Relaxed surfaces of CsZrCuSe2S (Cmcm)

Miller indices refer to the conventional cell with roughly a = 3.9 Å, b = 15.8 Å, c = 9.9 Å. A slab's termination, or an adsorbate's site, needn't be the most stable one. Unless it was free, the lattice is the bulk crystal's, which may come from another functional.

A (130) slab (8 Cs, 8 Cu, 8 S, 16 Se and 8 Zr atoms), relaxed in r2SCAN:
48
Lattice="9.8634 0 0 0 10.0142 0 0 0 28.3299" pbc="T T F"
Cs 1.136 7.511 8.557
Se 7.845 5.441 8.867
Cu 6.82 7.511 8.858
Se 7.845 9.58 8.867
S 4.632 7.511 9.143
S 5.832 2.504 9.802
Cs 9.617 2.504 9.754
Zr 5.473 5.064 9.796
Zr 5.473 9.958 9.796
Se 2.77 0.47 9.929
Se 2.77 4.537 9.929
Cu 3.72 2.504 10.823
Cu 4.569 7.511 11.442
Cs 8.739 7.511 11.914
S 2.367 7.511 12.149
Se 5.647 5.531 12.307
Se 5.647 9.49 12.307
Zr 2.894 0.043 12.568
Zr 2.894 4.964 12.568
Se 0.348 0.518 13.07
S 3.636 2.504 13.111
Cs 7.212 2.504 13.075
Se 0.348 4.489 13.07
Cu 1.458 2.504 13.854
Cu 2.2 7.511 14.476
S 0.021 7.511 15.219
Se 3.309 5.525 15.26
Cs 6.309 7.511 15.254
Se 3.309 9.496 15.26
Zr 0.764 5.051 15.762
Zr 0.764 9.971 15.762
Se 7.874 0.524 16.023
Se 7.874 4.483 16.023
S 1.291 2.504 16.18
Cs 4.782 2.504 16.416
Cu 8.952 2.504 16.887
Cu 9.8 7.511 17.507
Se 0.887 5.477 18.401
Se 0.887 9.544 18.401
Zr 8.048 0.057 18.534
Zr 8.048 4.95 18.534
S 7.689 7.511 18.528
Cs 3.904 7.511 18.576
S 8.889 2.504 19.187
Se 5.676 0.434 19.463
Cu 6.7 2.504 19.472
Se 5.676 4.573 19.463
Cs 2.521 2.504 19.773

A (010) slab (4 Cs, 4 Cu, 4 S, 8 Se and 4 Zr atoms), relaxed in r2SCAN:
24
Lattice="3.8853 0 0 0 10.0142 0 0 0 31.8678" pbc="T T F"
Cs 0 2.504 8.584
Se 0 5.536 10.108
Se 0 9.485 10.108
S 1.943 2.504 11.197
Cu 0 7.511 11.462
Zr 1.943 5.047 11.935
Zr 1.943 9.974 11.935
Cu 0 2.504 12.48
S 1.943 7.511 12.754
Se 0 0.486 13.777
Se 0 4.521 13.777
Cs 0 7.511 15.75
Cs 1.943 2.504 16.118
Se 1.943 5.493 18.091
Se 1.943 9.528 18.091
S 0 2.504 19.114
Cu 1.943 7.511 19.388
Zr 0 0.04 19.932
Zr 0 4.967 19.932
Cu 1.943 2.504 20.406
S 0 7.511 20.671
Se 1.943 0.529 21.76
Se 1.943 4.478 21.76
Cs 1.943 7.511 23.284

A (011) slab (6 Cs, 6 Cu, 6 S, 12 Se and 6 Zr atoms), relaxed in r2SCAN:
36
Lattice="3.8853 0 0 0 18.8036 0 0 0 29.624" pbc="T T F"
Cu 0 5.16 8.594
S 1.943 6.186 8.868
Se 0 2.869 9.155
Se 1.943 11.878 9.979
Cs 0 8.579 10.288
Zr 1.943 4.182 10.487
Cs 0 18.567 10.713
Se 1.943 15.369 10.806
Zr 0 13.538 10.869
Se 0 5.407 12.012
S 1.943 2.124 12.304
Cu 1.943 11.769 12.4
Cu 0 3.192 12.985
S 0 12.879 13.206
Se 1.943 9.581 13.356
Se 0 18.397 14.213
Cs 1.943 15.474 14.744
Zr 1.943 1.402 14.812
Zr 0 10.804 14.812
Cs 1.943 6.133 14.88
Se 0 3.211 15.412
Se 1.943 12.027 16.268
S 0 8.728 16.418
Cu 0 18.415 16.639
Cu 1.943 9.838 17.224
S 1.943 0.68 17.32
Se 0 16.201 17.612
Se 1.943 6.239 18.818
Zr 0 8.069 18.755
Cs 0 3.041 18.911
Zr 1.943 17.426 19.137
Cs 0 13.029 19.336
Se 1.943 9.73 19.645
Se 0 18.738 20.469
S 1.943 15.422 20.756
Cu 0 16.447 21.03

A (110) slab (6 Cs, 6 Cu, 6 S, 12 Se and 6 Zr atoms), relaxed in r2SCAN:
36
Lattice="8.1913 0 0 0 10.0142 0 0 0 27.4672" pbc="T T F"
Se 1.147 5.413 8.379
Se 1.147 9.608 8.379
Cs 3.109 2.504 8.524
Cu 0.26 7.511 8.766
S 6.574 7.511 9.921
S 7.912 2.504 10.031
Zr 7.57 5.069 10.178
Zr 7.57 9.952 10.178
Cs 3.257 7.511 10.648
Se 5.125 0.49 11.347
Se 5.125 4.517 11.347
Cu 6.378 2.504 11.795
Cu 7.371 7.511 12.083
Se 0.53 5.538 12.44
Se 0.53 9.483 12.44
Cs 2.291 2.504 12.545
S 5.57 7.511 13.515
Zr 6.348 0 13.734
Zr 6.348 5.007 13.734
S 7.127 2.504 13.952
Cs 2.214 7.511 14.922
Se 3.976 0.531 15.027
Se 3.976 4.476 15.027
Cu 5.325 2.504 15.384
Cu 6.319 7.511 15.672
Se 7.572 5.497 16.12
Se 7.572 9.524 16.12
Cs 1.248 2.504 16.82
Zr 5.127 0.062 17.289
Zr 5.127 4.945 17.289
S 4.785 7.511 17.436
S 6.123 2.504 17.546
Cu 4.245 2.504 18.701
Cs 1.397 7.511 18.943
Se 3.358 0.406 19.088
Se 3.358 4.601 19.088

A (010) slab (8 Cs, 8 Cu, 8 S, 16 Se and 8 Zr atoms), relaxed in r2SCAN:
48
Lattice="7.7705 0 0 0 10.0142 0 0 0 32.7225" pbc="T T F"
Cs 0.068 7.511 8.564
Cs 5.736 2.504 8.978
Se 1.962 5.46 10.543
Se 5.817 5.525 10.543
Se 5.817 9.497 10.543
Se 1.962 9.561 10.543
S 0.014 2.504 11.604
S 3.862 2.504 11.644
Cu 1.968 7.511 11.83
Cu 5.809 7.511 11.906
Zr 0.01 0.003 12.373
Zr 3.873 0.001 12.398
Zr 0.01 5.004 12.373
Zr 3.873 5.006 12.398
Cu 1.923 2.504 12.925
Cu 5.84 2.504 12.889
S 0.014 7.511 13.144
S 3.871 7.511 13.172
Se 1.938 0.486 14.228
Se 5.835 0.49 14.213
Se 1.938 4.521 14.228
Se 5.835 4.517 14.213
Cs 5.834 7.511 16.137
Cs 1.934 7.511 16.161
Cs 3.894 2.504 16.562
Cs 7.765 2.504 16.585
Se 3.89 5.493 18.495
Se 7.763 5.497 18.51
Se 3.89 9.528 18.495
Se 7.763 9.524 18.51
S 1.956 2.504 19.551
S 5.814 2.504 19.578
Cu 3.905 7.511 19.797
Cu 7.759 7.511 19.834
Zr 1.954 -0.001 20.325
Zr 1.954 5.008 20.325
Zr 5.818 5.01 20.35
Zr 5.818 10.011 20.35
Cu 0.019 2.504 20.817
Cu 3.86 2.504 20.892
S 1.966 7.511 21.078
S 5.813 7.511 21.118
Se 0.011 0.517 22.18
Se 3.866 0.453 22.179
Se 0.011 4.49 22.18
Se 3.866 4.554 22.179
Cs 0.092 7.511 23.744
Cs 5.76 2.504 24.158
